Relaxed structures from a DFT study of SiH2F2 adsorbed on Mo(111)

They can include metastable forms and reference structures, such as a clean host or a free molecule. Learned potentials proposed many of the starting structures, and made any amorphous part.

A slab (F2H2Mo84Si), relaxed in rev-vdW-DF2 with the first 42 atoms held:
89
Lattice="11.7814 0 0 -5.8907 10.203 0 0 0 27.5" pbc="T T F"
Mo 9.257 0.486 6
Mo 1.683 1.943 6
Mo 5.891 3.401 6
Mo -1.683 4.859 6
Mo 2.525 6.316 6
Mo 6.732 7.774 6
Mo -0.841 9.231 6
Mo 6.732 0.972 6.909
Mo -0.841 2.429 6.909
Mo 3.366 3.887 6.909
Mo 7.574 5.344 6.909
Mo 0 6.802 6.909
Mo 4.208 8.26 6.909
Mo -3.366 9.717 6.909
Mo 0 0 7.818
Mo 4.208 1.458 7.818
Mo 8.415 2.915 7.818
Mo 0.842 4.373 7.818
Mo 5.049 5.83 7.818
Mo -2.525 7.288 7.818
Mo 1.683 8.745 7.818
Mo 9.257 0.486 8.727
Mo 1.683 1.943 8.727
Mo 5.891 3.401 8.727
Mo -1.683 4.859 8.727
Mo 2.525 6.316 8.727
Mo 6.732 7.774 8.727
Mo -0.841 9.231 8.727
Mo 6.732 0.972 9.636
Mo -0.841 2.429 9.636
Mo 3.366 3.887 9.636
Mo 7.574 5.344 9.636
Mo 0 6.802 9.636
Mo 4.208 8.26 9.636
Mo -3.366 9.717 9.636
Mo 0 0 10.545
Mo 4.208 1.458 10.545
Mo 8.415 2.915 10.545
Mo 0.842 4.373 10.545
Mo 5.049 5.83 10.545
Mo -2.525 7.288 10.545
Mo 1.683 8.745 10.545
Mo 9.257 0.486 11.475
Mo 1.68 1.937 11.462
Mo 5.897 3.397 11.46
Mo -1.69 4.86 11.466
Mo 2.521 6.324 11.46
Mo 6.738 7.779 11.467
Mo -0.841 9.229 11.471
Mo 3.368 3.875 12.317
Mo 6.728 0.963 12.404
Mo -0.842 2.431 12.402
Mo 7.567 5.344 12.4
Mo -0.005 6.791 12.404
Mo 4.21 8.252 12.403
Mo -3.361 9.714 12.404
Mo 0.841 4.37 13.247
Mo 5.041 5.826 13.243
Mo 4.2 1.467 13.282
Mo 8.415 2.914 13.303
Mo -2.529 7.287 13.304
Mo 1.677 8.746 13.304
Mo 5.883 10.199 13.301
Mo 1.671 1.933 14.231
Mo 5.892 3.397 14.226
Mo 2.513 6.316 14.235
Mo 9.252 0.485 14.3
Mo -1.673 4.857 14.294
Mo 6.705 7.755 14.29
Mo -0.855 9.25 14.291
Mo 3.353 3.898 14.926
Mo 6.689 0.983 15.035
Mo -0.818 2.451 15.043
Mo 7.532 5.341 15.034
Mo 0.009 6.772 15.034
Mo 4.207 8.214 15.038
Mo -3.357 9.741 15.029
Mo 8.411 2.914 15.744
Mo -2.537 7.285 15.741
Mo 1.672 8.741 15.743
Mo 5.886 10.186 15.743
Mo 4.192 1.476 15.821
Mo 0.845 4.326 15.848
Mo 5.046 5.779 15.843
Si 3.231 4.172 17.402
H 1.536 3.746 17.479
H 4.813 4.915 17.481
F 3.767 2.649 17.913
F 2.953 4.959 18.791

A slab (F2H2Mo84Si), relaxed in rev-vdW-DF2 with the first 42 atoms held:
89
Lattice="11.7814 0 0 -5.8907 10.203 0 0 0 27.5" pbc="T T F"
Mo 9.257 0.486 6
Mo 1.683 1.943 6
Mo 5.891 3.401 6
Mo -1.683 4.859 6
Mo 2.525 6.316 6
Mo 6.732 7.774 6
Mo -0.841 9.231 6
Mo 6.732 0.972 6.909
Mo -0.841 2.429 6.909
Mo 3.366 3.887 6.909
Mo 7.574 5.344 6.909
Mo 0 6.802 6.909
Mo 4.208 8.26 6.909
Mo -3.366 9.717 6.909
Mo 0 0 7.818
Mo 4.208 1.458 7.818
Mo 8.415 2.915 7.818
Mo 0.842 4.373 7.818
Mo 5.049 5.83 7.818
Mo -2.525 7.288 7.818
Mo 1.683 8.745 7.818
Mo 9.257 0.486 8.727
Mo 1.683 1.943 8.727
Mo 5.891 3.401 8.727
Mo -1.683 4.859 8.727
Mo 2.525 6.316 8.727
Mo 6.732 7.774 8.727
Mo -0.841 9.231 8.727
Mo 6.732 0.972 9.636
Mo -0.841 2.429 9.636
Mo 3.366 3.887 9.636
Mo 7.574 5.344 9.636
Mo 0 6.802 9.636
Mo 4.208 8.26 9.636
Mo -3.366 9.717 9.636
Mo 0 0 10.545
Mo 4.208 1.458 10.545
Mo 8.415 2.915 10.545
Mo 0.842 4.373 10.545
Mo 5.049 5.83 10.545
Mo -2.525 7.288 10.545
Mo 1.683 8.745 10.545
Mo 9.255 0.488 11.466
Mo 1.683 1.946 11.467
Mo 5.89 3.401 11.466
Mo -1.686 4.858 11.468
Mo 2.528 6.318 11.469
Mo 6.733 7.769 11.469
Mo -0.841 9.229 11.463
Mo -3.363 9.709 12.319
Mo 6.726 0.977 12.398
Mo -0.845 2.418 12.393
Mo 3.368 3.88 12.401
Mo 7.566 5.334 12.367
Mo -0.007 6.8 12.405
Mo 4.207 8.262 12.397
Mo 4.19 1.444 13.293
Mo 8.404 2.924 13.304
Mo 0.836 4.373 13.297
Mo 5.051 5.827 13.309
Mo -2.533 7.287 13.309
Mo 1.684 8.748 13.296
Mo -5.872 10.202 13.293
Mo 1.674 1.932 14.237
Mo 6.704 7.782 14.235
Mo -0.828 9.239 14.243
Mo 9.259 0.488 14.273
Mo 5.873 3.389 14.281
Mo -1.696 4.863 14.268
Mo 2.525 6.316 14.274
Mo 6.706 0.98 15.031
Mo -0.843 2.422 15.03
Mo 3.364 3.871 15.026
Mo -0.017 6.813 15.029
Mo 4.21 8.28 15.035
Mo -3.356 9.676 15.006
Mo 7.572 5.351 15.07
Mo 0.835 4.379 15.739
Mo 1.679 8.753 15.746
Mo 4.196 1.481 15.813
Mo 8.412 2.869 15.762
Mo 5.004 5.832 15.763
Mo -2.572 7.266 15.799
Mo 11.659 0.055 15.863
H 8.002 6.063 16.753
Si -3.759 10.11 17.362
H 0.612 0.409 17.635
F 2.996 1.242 17.923
F -3.604 9.134 18.645

A slab (F2H2Mo84Si), relaxed in rev-vdW-DF2 with the first 42 atoms held:
89
Lattice="11.7814 0 0 -5.8907 10.203 0 0 0 27.5" pbc="T T F"
Mo 9.257 0.486 6
Mo 1.683 1.943 6
Mo 5.891 3.401 6
Mo -1.683 4.859 6
Mo 2.525 6.316 6
Mo 6.732 7.774 6
Mo -0.841 9.231 6
Mo 6.732 0.972 6.909
Mo -0.841 2.429 6.909
Mo 3.366 3.887 6.909
Mo 7.574 5.344 6.909
Mo 0 6.802 6.909
Mo 4.208 8.26 6.909
Mo -3.366 9.717 6.909
Mo 0 0 7.818
Mo 4.208 1.458 7.818
Mo 8.415 2.915 7.818
Mo 0.842 4.373 7.818
Mo 5.049 5.83 7.818
Mo -2.525 7.288 7.818
Mo 1.683 8.745 7.818
Mo 9.257 0.486 8.727
Mo 1.683 1.943 8.727
Mo 5.891 3.401 8.727
Mo -1.683 4.859 8.727
Mo 2.525 6.316 8.727
Mo 6.732 7.774 8.727
Mo -0.841 9.231 8.727
Mo 6.732 0.972 9.636
Mo -0.841 2.429 9.636
Mo 3.366 3.887 9.636
Mo 7.574 5.344 9.636
Mo 0 6.802 9.636
Mo 4.208 8.26 9.636
Mo -3.366 9.717 9.636
Mo 0 0 10.545
Mo 4.208 1.458 10.545
Mo 8.415 2.915 10.545
Mo 0.842 4.373 10.545
Mo 5.049 5.83 10.545
Mo -2.525 7.288 10.545
Mo 1.683 8.745 10.545
Mo 9.254 0.485 11.468
Mo 1.684 1.944 11.467
Mo 5.891 3.401 11.469
Mo -1.685 4.855 11.467
Mo 2.525 6.318 11.463
Mo 6.732 7.773 11.465
Mo -0.84 9.234 11.469
Mo 0.001 6.798 12.316
Mo 6.727 0.976 12.365
Mo -0.84 2.429 12.398
Mo 3.36 3.877 12.401
Mo 7.576 5.344 12.401
Mo 4.199 8.256 12.402
Mo -3.368 9.706 12.396
Mo 4.21 1.459 13.305
Mo 8.401 2.909 13.304
Mo 0.833 4.385 13.289
Mo 5.045 5.825 13.296
Mo -2.512 7.278 13.294
Mo 1.671 8.738 13.312
Mo 5.887 10.197 13.293
Mo -0.862 9.234 14.24
Mo 9.239 0.474 14.26
Mo 1.68 1.955 14.281
Mo 5.884 3.395 14.285
Mo -1.691 4.854 14.254
Mo 2.527 6.301 14.252
Mo 6.741 7.769 14.272
Mo -0.838 2.431 15.019
Mo 3.341 3.881 15.04
Mo 7.583 5.355 15.033
Mo 0.005 6.806 15.008
Mo 4.19 8.251 15.028
Mo -3.369 9.69 15.026
Mo 6.727 0.957 15.075
Mo 5.044 5.833 15.741
Mo 5.882 10.2 15.737
Mo 4.149 1.46 15.759
Mo 8.435 2.935 15.755
Mo 0.841 4.321 15.819
Mo -2.58 7.28 15.826
Mo 1.654 8.782 15.802
H 6.961 0.165 16.767
Si -0.049 6.73 17.459
F 0.299 5.157 17.987
F -1.648 6.89 17.995
H 0.673 7.527 18.515
